Relaxed structures: Pd(111) on Sr-ended SrHfO3(010) (orthorhombic perovskite structure)

The metal film is strained to fit the substrate, and the learned potential PET-MAD placed it. DFT then relaxed the substrate's upper half and the film's two nearest planes, with the rest of the film rigid.

The substrate's slab alone (12 Hf, 36 O and 12 Sr atoms), relaxed in r2SCAN+rVV10:
60
Lattice="5.7537 5.781 0 -11.5074 5.781 0 0 0 26.5235" pbc="T T F"
O -4.426 4.439 5.5
O 1.328 4.439 5.5
O -9.958 7.33 5.503
O -4.205 7.33 5.503
O 1.549 7.33 5.503
O -4.426 10.22 5.5
Hf -5.697 2.867 5.801
Hf 0.056 2.867 5.801
Hf -8.687 5.758 5.801
Hf -2.933 5.758 5.801
Hf 2.821 5.758 5.801
Hf -5.697 8.648 5.801
O -1.362 1.367 6.042
O -7.269 4.258 6.043
O -1.515 4.258 6.043
O 4.238 4.258 6.043
O -7.115 7.149 6.042
O -1.362 7.149 6.042
Sr -2.845 2.738 7.725
O -5.348 2.977 7.725
O 0.405 2.977 7.725
Sr -5.786 5.629 7.725
Sr -0.032 5.629 7.725
O -9.036 5.868 7.725
O -3.282 5.868 7.725
O 2.471 5.868 7.725
Sr -8.598 8.519 7.725
Sr -2.845 8.519 7.725
O -5.348 8.758 7.725
Sr -5.786 11.41 7.725
O -1.185 1.203 9.551
O -7.442 4.093 9.552
O -1.688 4.093 9.552
O 4.065 4.093 9.552
O -6.939 6.984 9.551
O -1.185 6.984 9.551
Hf -5.736 2.92 9.819
Hf 0.018 2.92 9.819
Hf -8.646 5.809 9.819
Hf -2.892 5.809 9.819
Hf 2.861 5.809 9.819
Hf -5.736 8.701 9.819
O 1.714 1.733 10.037
O -4.587 4.623 10.038
O 1.167 4.623 10.038
O -4.04 7.514 10.037
O 1.714 7.514 10.037
O -4.587 10.404 10.038
Sr -0.117 0.222 11.659
Sr -2.758 3.112 11.659
Sr 2.996 3.112 11.659
Sr -5.871 6.003 11.659
Sr -0.117 6.003 11.659
Sr -2.758 8.893 11.659
O -0.337 2.755 11.81
O -8.288 5.645 11.81
O -2.534 5.645 11.81
O 3.22 5.645 11.81
O -6.091 8.536 11.81
O -0.337 8.536 11.81

The strained film alone (60 Pd atoms), relaxed in r2SCAN+rVV10:
60
Lattice="5.7537 5.781 0 -11.5074 5.781 0 0 0 26.5235" pbc="T T F"
Pd -0.43 0.382 14.056
Pd 1.488 2.309 14.056
Pd -1.197 3.079 14.056
Pd -3.882 3.85 14.056
Pd 3.406 4.236 14.056
Pd -6.567 4.621 14.056
Pd 0.721 5.006 14.056
Pd -9.252 5.392 14.056
Pd -1.964 5.777 14.056
Pd -4.649 6.548 14.056
Pd 2.639 6.933 14.056
Pd -7.334 7.319 14.056
Pd -0.046 7.704 14.056
Pd -2.731 8.475 14.056
Pd -5.417 9.246 14.056
Pd -0.092 1.958 16.304
Pd -2.777 2.729 16.304
Pd -5.462 3.5 16.304
Pd 1.826 3.885 16.304
Pd -8.147 4.271 16.304
Pd -0.859 4.656 16.304
Pd -3.544 5.427 16.304
Pd 3.744 5.812 16.304
Pd -6.229 6.198 16.304
Pd 1.059 6.583 16.304
Pd -8.914 6.969 16.304
Pd -1.626 7.354 16.304
Pd -4.311 8.125 16.304
Pd -6.997 8.896 16.304
Pd -5.079 10.823 16.304
Pd -1.665 1.604 18.52
Pd -4.35 2.374 18.52
Pd 0.253 3.531 18.52
Pd -2.432 4.301 18.52
Pd -5.117 5.072 18.52
Pd 2.171 5.458 18.52
Pd -7.802 5.843 18.52
Pd -0.514 6.228 18.52
Pd -10.488 6.614 18.52
Pd -3.199 6.999 18.52
Pd -5.885 7.77 18.52
Pd -8.57 8.541 18.52
Pd -1.281 8.926 18.52
Pd -3.967 9.697 18.52
Pd -6.652 10.468 18.52
Pd -0.514 0.447 20.767
Pd 1.404 2.374 20.767
Pd -1.282 3.145 20.767
Pd -3.967 3.916 20.767
Pd 3.321 4.301 20.767
Pd -6.652 4.687 20.767
Pd 0.636 5.072 20.767
Pd -9.337 5.457 20.767
Pd -2.049 5.843 20.767
Pd -4.734 6.614 20.767
Pd 2.554 6.999 20.767
Pd -7.419 7.385 20.767
Pd -0.131 7.77 20.767
Pd -2.816 8.541 20.767
Pd -5.501 9.312 20.767
